Relaxed surfaces of Nd3Mn4Sn4 (Immm)

Miller indices refer to the conventional cell with roughly a = 4.6 Å, b = 7.4 Å, c = 15.1 Å. A slab's termination, or an adsorbate's site, needn't be the most stable one. Unless it was free, the lattice is the bulk crystal's, which may come from another functional.

A (011) slab (8 Mn, 6 Nd and 8 Sn atoms), relaxed in RPBE:
22
Lattice="4.6575 0 0 2.3288 8.4663 0 0 0 27.3033" pbc="T T F"
Nd 4.658 0.046 7.961
Sn 2.329 2.225 8.15
Mn 2.329 4.916 8.214
Sn 4.658 6.361 8.778
Mn 2.329 0.34 10.198
Nd 4.658 3.358 10.208
Mn 2.329 6.442 10.43
Sn 4.658 0.445 11.766
Sn 2.329 4.391 12.298
Mn 2.329 1.625 12.716
Nd 4.658 6.769 12.816
Nd 4.658 3.292 14.487
Mn 2.329 8.435 14.587
Sn 2.329 5.67 15.004
Sn 2.329 1.149 15.537
Mn 2.329 3.619 16.873
Mn 4.658 1.254 17.104
Nd 4.658 6.702 17.094
Sn 4.658 3.7 18.525
Mn 2.329 5.144 19.089
Sn 2.329 7.835 19.153
Nd 2.329 1.548 19.341

A (011) slab with H added as an adsorbate (1 H, 16 Mn, 12 Nd and 16 Sn atoms, net moment 0.2 μB), relaxed in RPBE with the first 30 atoms held:
45
Lattice="2.3288 8.4663 0 -9.315 0 0 0 0 27.3033" pbc="T T F"
Nd -4.658 0.046 6.711
Nd 0 0.046 6.711
Sn -6.986 2.225 6.9
Sn -2.329 2.225 6.9
Mn -6.986 4.916 6.964
Mn -2.329 4.916 6.964
Sn -4.658 6.361 7.528
Sn 0 6.361 7.528
Mn -6.986 0.34 8.948
Mn -2.329 0.34 8.948
Nd -4.658 3.358 8.958
Nd 0 3.358 8.958
Mn -6.986 6.442 9.18
Mn -2.329 6.442 9.18
Sn -4.658 0.445 10.516
Sn 0 0.445 10.516
Sn -6.986 4.391 11.048
Sn -2.329 4.391 11.048
Mn -6.986 1.625 11.466
Mn -2.329 1.625 11.466
Nd -4.658 6.769 11.566
Nd 0 6.769 11.566
Nd -4.658 3.292 13.237
Nd 0 3.292 13.237
Mn -6.986 8.435 13.337
Mn -2.329 8.435 13.337
Sn -6.986 5.67 13.754
Sn -2.329 5.67 13.754
Sn -6.986 1.149 14.287
Sn -2.329 1.149 14.287
Mn -7.002 3.614 15.574
Mn -2.311 3.63 15.643
Mn -4.647 1.174 15.889
Mn -0.01 1.242 15.867
Nd -4.65 6.713 15.856
Nd -0.008 6.707 15.859
Sn -4.685 3.696 17.135
Sn 0.03 3.705 17.188
Mn -6.978 5.151 17.803
Sn -2.315 7.749 17.938
Sn -7.008 7.843 17.907
Nd -6.969 1.533 18.074
Nd -2.346 1.662 18.235
Mn -2.339 4.955 18.161
H -2.349 3.689 19.387

A (011) slab with N added as an adsorbate (16 Mn, 1 N, 12 Nd and 16 Sn atoms, net moment 3.7 μB), relaxed in RPBE with the first 30 atoms held:
45
Lattice="2.3288 8.4663 0 -9.315 0 0 0 0 27.3033" pbc="T T F"
Nd -4.658 0.046 6.711
Nd 0 0.046 6.711
Sn -6.986 2.225 6.9
Sn -2.329 2.225 6.9
Mn -6.986 4.916 6.964
Mn -2.329 4.916 6.964
Sn -4.658 6.361 7.528
Sn 0 6.361 7.528
Mn -6.986 0.34 8.948
Mn -2.329 0.34 8.948
Nd -4.658 3.358 8.958
Nd 0 3.358 8.958
Mn -6.986 6.442 9.18
Mn -2.329 6.442 9.18
Sn -4.658 0.445 10.516
Sn 0 0.445 10.516
Sn -6.986 4.391 11.048
Sn -2.329 4.391 11.048
Mn -6.986 1.625 11.466
Mn -2.329 1.625 11.466
Nd -4.658 6.769 11.566
Nd 0 6.769 11.566
Nd -4.658 3.292 13.237
Nd 0 3.292 13.237
Mn -6.986 8.435 13.337
Mn -2.329 8.435 13.337
Sn -6.986 5.67 13.754
Sn -2.329 5.67 13.754
Sn -6.986 1.149 14.287
Sn -2.329 1.149 14.287
Mn -6.933 3.62 15.649
Mn -2.373 3.634 15.56
Nd -0.001 6.719 15.844
Mn 0.019 1.04 15.902
Mn -4.677 1.207 15.87
Nd -4.653 6.707 15.857
Sn -0.025 3.664 16.976
Sn -4.615 3.695 17.152
Mn -7.005 4.857 17.839
Mn -2.302 5.156 17.801
Sn -2.345 7.843 17.948
Sn -6.987 7.594 18.005
Nd -2.281 1.482 18.059
Nd -7.032 1.642 18.262
N -7.062 3.901 19.118

A (011) slab (16 Mn, 12 Nd and 16 Sn atoms), relaxed in RPBE with the first 30 atoms held:
44
Lattice="2.3288 8.4663 0 -9.315 0 0 0 0 27.3033" pbc="T T F"
Nd -4.658 0.046 6.711
Nd 0 0.046 6.711
Sn -6.986 2.225 6.9
Sn -2.329 2.225 6.9
Mn -6.986 4.916 6.964
Mn -2.329 4.916 6.964
Sn -4.658 6.361 7.528
Sn 0 6.361 7.528
Mn -6.986 0.34 8.948
Mn -2.329 0.34 8.948
Nd -4.658 3.358 8.958
Nd 0 3.358 8.958
Mn -6.986 6.442 9.18
Mn -2.329 6.442 9.18
Sn -4.658 0.445 10.516
Sn 0 0.445 10.516
Sn -6.986 4.391 11.048
Sn -2.329 4.391 11.048
Mn -6.986 1.625 11.466
Mn -2.329 1.625 11.466
Nd -4.658 6.769 11.566
Nd 0 6.769 11.566
Nd -4.658 3.292 13.237
Nd 0 3.292 13.237
Mn -6.986 8.435 13.337
Mn -2.329 8.435 13.337
Sn -6.986 5.67 13.754
Sn -2.329 5.67 13.754
Sn -6.986 1.149 14.287
Sn -2.329 1.149 14.287
Mn -6.984 3.612 15.622
Mn -2.33 3.613 15.622
Nd -4.658 6.702 15.844
Nd 0.001 6.702 15.843
Mn -4.658 1.258 15.855
Mn 0 1.255 15.855
Sn -4.657 3.703 17.277
Sn 0 3.703 17.271
Mn -6.987 5.145 17.831
Mn -2.328 5.146 17.831
Sn -6.987 7.836 17.9
Sn -2.328 7.837 17.897
Nd -6.987 1.554 18.086
Nd -2.328 1.554 18.087

A (011) slab with O added as an adsorbate (16 Mn, 12 Nd, 1 O and 16 Sn atoms, net moment 0.2 μB), relaxed in RPBE with the first 30 atoms held:
45
Lattice="2.3288 8.4663 0 -9.315 0 0 0 0 27.3033" pbc="T T F"
Nd -4.658 0.046 6.711
Nd 0 0.046 6.711
Sn -6.986 2.225 6.9
Sn -2.329 2.225 6.9
Mn -6.986 4.916 6.964
Mn -2.329 4.916 6.964
Sn -4.658 6.361 7.528
Sn 0 6.361 7.528
Mn -6.986 0.34 8.948
Mn -2.329 0.34 8.948
Nd -4.658 3.358 8.958
Nd 0 3.358 8.958
Mn -6.986 6.442 9.18
Mn -2.329 6.442 9.18
Sn -4.658 0.445 10.516
Sn 0 0.445 10.516
Sn -6.986 4.391 11.048
Sn -2.329 4.391 11.048
Mn -6.986 1.625 11.466
Mn -2.329 1.625 11.466
Nd -4.658 6.769 11.566
Nd 0 6.769 11.566
Nd -4.658 3.292 13.237
Nd 0 3.292 13.237
Mn -6.986 8.435 13.337
Mn -2.329 8.435 13.337
Sn -6.986 5.67 13.754
Sn -2.329 5.67 13.754
Sn -6.986 1.149 14.287
Sn -2.329 1.149 14.287
Mn -2.349 3.605 15.547
Mn -6.967 3.635 15.66
Mn -4.682 1.231 15.892
Mn 0.027 1.154 15.913
Nd -4.656 6.727 15.867
Nd -0.004 6.716 15.854
Sn -4.615 3.709 17.131
Sn -0.041 3.686 17.066
Mn -2.319 5.142 17.798
Sn -7 7.717 17.935
Sn -2.333 7.825 17.92
Nd -2.314 1.521 18.089
Mn -7.008 4.939 18.41
Nd -7.006 1.691 18.465
O -7.023 3.509 19.596
